Relaxed structures from a DFT study of Al(CH3)2ClF adsorbed on Al/Ir-terminated IrAl(110)

They can include metastable forms and reference structures, such as a clean host or a free molecule. Learned potentials proposed many of the starting structures, and made any amorphous part.

A slab (Al33C2ClFH6Ir32), relaxed in rev-vdW-DF2 with the first 32 atoms held:
75
Lattice="10.4141 0 0 -3.4714 9.8185 0 0 0 25" pbc="T T F"
Ir 0.868 1.227 6
Al 3.471 1.227 6
Ir 6.075 1.227 6
Al 8.678 1.227 6
Al 0 3.682 6
Ir 2.603 3.682 6
Al 5.207 3.682 6
Ir 7.81 3.682 6
Ir -0.868 6.136 6
Al 1.736 6.136 6
Ir 4.339 6.136 6
Al 6.943 6.136 6
Al -1.736 8.591 6
Ir 0.868 8.591 6
Al 3.471 8.591 6
Ir 6.075 8.591 6
Al 0 0 8.126
Ir 2.603 0 8.126
Al 5.207 0 8.126
Ir 7.81 0 8.126
Ir -0.868 2.455 8.126
Al 1.736 2.455 8.126
Ir 4.339 2.455 8.126
Al 6.943 2.455 8.126
Al -1.736 4.909 8.126
Ir 0.868 4.909 8.126
Al 3.471 4.909 8.126
Ir 6.075 4.909 8.126
Ir -2.603 7.364 8.126
Al 0 7.364 8.126
Ir 2.603 7.364 8.126
Al 5.207 7.364 8.126
Ir 0.902 1.195 10.236
Ir 6.055 1.243 10.192
Ir 2.603 3.679 10.197
Ir 7.782 3.703 10.204
Ir 4.349 6.124 10.209
Al 6.937 6.144 10.246
Ir -0.894 6.169 10.22
Ir 0.812 8.616 10.23
Ir 6.102 8.583 10.227
Al 3.465 1.235 10.271
Al 8.672 1.234 10.254
Al 0 3.676 10.254
Al 5.198 3.691 10.272
Al 1.728 6.145 10.256
Al 3.46 8.596 10.259
Al -1.737 8.584 10.36
Ir 7.765 0.045 12.264
Ir 4.324 2.489 12.267
Ir 9.498 2.474 12.259
Ir 0.86 4.925 12.255
Ir 6.032 5.008 12.331
Ir 2.554 7.383 12.258
Al -1.665 4.896 12.381
Al 1.737 9.808 12.416
Al 10.324 0.05 12.467
Ir 2.574 0.104 12.503
Al 1.663 2.516 12.48
Al 6.918 2.484 12.472
Al 3.435 4.944 12.51
Ir 7.65 7.316 12.47
Al 5.075 7.454 12.489
Al 0.052 7.29 12.724
H 6.471 5.101 14.172
C 7.314 5.938 14.188
Al -1.734 8.56 14.416
C 3.315 0.436 14.61
H 3.531 1.514 14.646
H 8.171 5.388 14.623
F -0.347 7.436 14.638
H 0.766 9.714 14.87
H 6.889 6.554 14.993
H 2.64 0.318 15.487
Cl -2.881 8.812 16.198

A slab (Al33C2ClFH6Ir32), relaxed in rev-vdW-DF2 with the first 32 atoms held:
75
Lattice="10.4141 0 0 -3.4714 9.8185 0 0 0 25" pbc="T T F"
Ir 0.868 1.227 6
Al 3.471 1.227 6
Ir 6.075 1.227 6
Al 8.678 1.227 6
Al 0 3.682 6
Ir 2.603 3.682 6
Al 5.207 3.682 6
Ir 7.81 3.682 6
Ir -0.868 6.136 6
Al 1.736 6.136 6
Ir 4.339 6.136 6
Al 6.943 6.136 6
Al -1.736 8.591 6
Ir 0.868 8.591 6
Al 3.471 8.591 6
Ir 6.075 8.591 6
Al 0 0 8.126
Ir 2.603 0 8.126
Al 5.207 0 8.126
Ir 7.81 0 8.126
Ir -0.868 2.455 8.126
Al 1.736 2.455 8.126
Ir 4.339 2.455 8.126
Al 6.943 2.455 8.126
Al -1.736 4.909 8.126
Ir 0.868 4.909 8.126
Al 3.471 4.909 8.126
Ir 6.075 4.909 8.126
Ir -2.603 7.364 8.126
Al 0 7.364 8.126
Ir 2.603 7.364 8.126
Al 5.207 7.364 8.126
Ir 6.087 1.217 10.182
Ir 0.846 1.252 10.232
Al 5.214 3.686 10.244
Ir 7.844 3.66 10.209
Ir -0.826 6.115 10.219
Ir 4.34 6.129 10.197
Al -1.745 8.584 10.232
Ir 0.884 8.585 10.178
Al 3.48 8.589 10.245
Ir 6.073 8.593 10.187
Al 3.473 1.228 10.262
Al 8.683 1.22 10.301
Ir 2.558 3.706 10.265
Al 1.751 6.134 10.309
Al 6.939 6.13 10.264
Al 0.015 3.694 10.355
Ir 4.4 2.46 12.233
Ir -2.593 7.354 12.245
Ir -0.853 9.742 12.224
Ir 6.08 4.878 12.267
Ir 2.67 7.407 12.268
Ir 4.325 9.765 12.274
Ir -0.848 2.441 12.393
Al 8.641 4.92 12.402
Al 0.038 7.364 12.406
Al 5.202 0.004 12.532
Al 1.84 2.356 12.55
Al 6.943 2.412 12.473
Al 3.51 4.925 12.515
Al 6.929 9.764 12.475
Ir 0.917 4.928 12.555
Al 5.249 7.331 12.563
H -0.273 7.026 14.333
F 1.908 2.245 14.425
C 0.3 6.064 14.409
Al 0.981 3.735 14.815
Cl 9.364 2.702 14.922
H 1.186 6.332 14.996
H -0.425 5.528 15.057
H 2.568 4.837 16.502
C 1.642 4.242 16.581
H 1.89 3.328 17.142
H 0.926 4.822 17.18

A slab (Al33C2ClFH6Ir32), relaxed in rev-vdW-DF2 with the first 32 atoms held:
75
Lattice="10.4141 0 0 -3.4714 9.8185 0 0 0 25" pbc="T T F"
Ir 0.868 1.227 6
Al 3.471 1.227 6
Ir 6.075 1.227 6
Al 8.678 1.227 6
Al 0 3.682 6
Ir 2.603 3.682 6
Al 5.207 3.682 6
Ir 7.81 3.682 6
Ir -0.868 6.136 6
Al 1.736 6.136 6
Ir 4.339 6.136 6
Al 6.943 6.136 6
Al -1.736 8.591 6
Ir 0.868 8.591 6
Al 3.471 8.591 6
Ir 6.075 8.591 6
Al 0 0 8.126
Ir 2.603 0 8.126
Al 5.207 0 8.126
Ir 7.81 0 8.126
Ir -0.868 2.455 8.126
Al 1.736 2.455 8.126
Ir 4.339 2.455 8.126
Al 6.943 2.455 8.126
Al -1.736 4.909 8.126
Ir 0.868 4.909 8.126
Al 3.471 4.909 8.126
Ir 6.075 4.909 8.126
Ir -2.603 7.364 8.126
Al 0 7.364 8.126
Ir 2.603 7.364 8.126
Al 5.207 7.364 8.126
Ir 0.905 1.188 10.24
Ir 6.068 1.231 10.19
Ir 2.606 3.678 10.195
Ir 7.805 3.687 10.19
Ir 4.344 6.136 10.195
Ir -0.905 6.17 10.224
Ir 0.824 8.615 10.225
Ir 6.124 8.569 10.24
Al 3.471 1.233 10.277
Al 8.685 1.222 10.26
Al 0.004 3.682 10.254
Al 5.205 3.683 10.252
Al 1.733 6.138 10.262
Al 6.937 6.134 10.276
Al 3.472 8.588 10.254
Al -1.739 8.593 10.357
Ir -0.871 2.466 12.252
Ir 4.352 2.483 12.258
Ir 0.869 4.909 12.262
Ir 6.052 4.887 12.258
Ir 2.604 7.363 12.262
Ir 4.327 9.817 12.252
Al -1.703 4.87 12.444
Al 1.783 9.801 12.444
Ir 2.66 0.074 12.521
Al 6.953 2.447 12.506
Al 1.701 2.493 12.462
Al 3.454 4.921 12.526
Al 0.041 7.333 12.459
Ir 7.758 7.282 12.521
Al 5.159 7.384 12.461
Al 10.342 0.051 12.622
H 3.744 1.655 14.522
H 6.623 5.715 14.512
Al -1.8 8.637 14.494
C 3.291 0.648 14.591
C 7.416 6.485 14.584
H -2.119 6.001 15.03
H 0.573 9.802 15.034
Cl 10.37 0.021 15.255
H 2.479 0.791 15.328
H 7.004 7.201 15.318
F -0.87 7.966 15.715
